Relaxed structures: P63mc CdSe(10-10) on I4/mcm BaTe2(100)

2 cells of CdSe(10-10) on 1 of BaTe2(100), with [0001] along [010]; the film is strained by +3.3% and +2.2% in the plane and −2.8% along its normal. The learned potential PET-MAD placed the film on the substrate, for up to three pairs of terminations. DFT then relaxed up to 6 Å on each side of the interface, with the rest of the substrate held and the rest of the film rigid, and the same atoms of each slab alone.

The interface (14 Ba, 24 Cd, 24 Se and 28 Te atoms), relaxed in r2SCAN+rVV10:
90
Lattice="7.2063 0 0 0 8.9406 0 0 0 60.48" pbc="T T F"
Te 2.488 0.007 7.609
Te 4.719 4.472 7.606
Ba 0 2.237 8.76
Ba 0.005 6.707 8.757
Te 2.7 4.472 9.513
Te 4.51 8.939 9.515
Te 0.953 -0.001 11.259
Te 6.254 4.476 11.259
Ba 3.601 2.234 12.23
Ba 3.602 6.705 12.231
Te 6.219 0 13.246
Te 0.987 4.47 13.246
Te 2.616 0 14.875
Te 4.59 4.47 14.875
Ba 0 2.235 15.862
Ba 0 6.705 15.862
Te 4.59 0 16.849
Te 2.616 4.47 16.849
Te 0.987 0 18.478
Te 6.219 4.47 18.478
Ba 3.603 2.235 19.465
Ba 3.603 6.705 19.465
Te 6.219 0 20.453
Te 0.987 4.47 20.453
Te 2.616 0 22.081
Te 4.59 4.47 22.081
Ba 0 2.235 23.068
Ba 0 6.705 23.068
Te 4.59 0 24.056
Te 2.616 4.47 24.056
Te 0.987 0 25.684
Te 6.219 4.47 25.684
Ba 3.609 2.243 26.691
Ba 3.608 6.693 26.691
Te 0.928 4.465 27.722
Te 6.25 8.937 27.704
Te 4.843 4.464 29.228
Te 2.478 8.936 29.238
Ba 0.004 2.208 30.428
Ba 0.005 6.717 30.426
Te 2.648 4.463 30.891
Te 4.504 8.929 31.127
Se 0.252 8.914 33.204
Se 0.105 4.443 33.27
Cd 2.904 8.912 33.456
Cd 2.835 4.441 33.675
Cd 6.546 2.194 34.539
Cd 6.547 6.692 34.54
Se 3.854 2.194 34.632
Se 3.855 6.691 34.631
Se 0.241 2.2 37.047
Se 0.242 6.677 37.047
Cd 2.917 2.204 37.09
Cd 2.918 6.68 37.09
Se 3.864 4.442 38.181
Cd 6.549 4.438 38.22
Se 3.864 8.912 38.181
Cd 6.549 8.908 38.22
Se 0.262 4.438 40.71
Cd 2.946 4.442 40.671
Se 0.262 8.909 40.71
Cd 2.946 8.912 40.671
Se 3.864 2.207 41.823
Se 3.864 6.677 41.823
Cd 6.549 2.202 41.862
Cd 6.549 6.673 41.862
Cd 2.946 2.207 44.313
Cd 2.946 6.677 44.313
Se 0.262 2.203 44.352
Se 0.262 6.673 44.352
Se 3.864 4.442 45.465
Cd 6.549 4.438 45.504
Se 3.864 8.912 45.465
Cd 6.549 8.908 45.504
Se 0.262 4.438 47.994
Cd 2.946 4.442 47.955
Se 0.262 8.909 47.994
Cd 2.946 8.912 47.955
Se 3.841 2.207 49.103
Cd 6.522 2.202 49.096
Se 3.841 6.677 49.103
Cd 6.522 6.672 49.096
Se 0.19 2.204 51.627
Cd 2.955 2.204 51.642
Se 0.19 6.674 51.627
Cd 2.955 6.674 51.642
Cd 6.075 4.439 52.133
Cd 6.075 8.909 52.133
Se 3.648 4.439 52.876
Se 3.648 8.91 52.876

The strained slab of P63mc CdSe(10-10) alone (24 Cd and 24 Se atoms), relaxed in r2SCAN+rVV10:
48
Lattice="7.2063 0 0 0 8.9406 0 0 0 33.6" pbc="T T F"
Se 0.059 4.437 7.014
Se 0.06 8.908 7.016
Cd 2.484 4.438 7.758
Cd 2.486 8.908 7.756
Cd 6.568 2.203 8.242
Cd 6.564 6.673 8.242
Se 3.802 2.203 8.26
Se 3.801 6.673 8.261
Se 0.248 2.2 10.785
Cd 2.929 2.203 10.79
Se 0.247 6.671 10.784
Cd 2.927 6.673 10.792
Se 3.874 4.439 11.892
Cd 6.559 4.434 11.931
Se 3.874 8.909 11.892
Cd 6.559 8.905 11.931
Se 0.272 4.435 14.421
Cd 2.956 4.439 14.382
Se 0.272 8.905 14.421
Cd 2.956 8.909 14.382
Se 3.874 2.204 15.534
Se 3.874 6.674 15.534
Cd 6.559 2.199 15.573
Cd 6.559 6.669 15.573
Cd 2.956 2.203 18.024
Cd 2.956 6.674 18.024
Se 0.272 2.2 18.063
Se 0.272 6.67 18.063
Se 3.874 4.439 19.176
Cd 6.559 4.434 19.215
Se 3.874 8.909 19.176
Cd 6.559 8.905 19.215
Se 0.272 4.435 21.705
Cd 2.956 4.439 21.666
Se 0.272 8.905 21.705
Cd 2.956 8.909 21.666
Se 3.851 2.204 22.813
Cd 6.532 2.199 22.806
Se 3.851 6.674 22.813
Cd 6.532 6.669 22.806
Se 0.2 2.201 25.337
Se 0.2 6.671 25.337
Cd 2.965 2.201 25.353
Cd 2.965 6.671 25.353
Cd 6.086 4.435 25.844
Cd 6.086 8.906 25.844
Se 3.659 4.436 26.586
Se 3.659 8.906 26.586
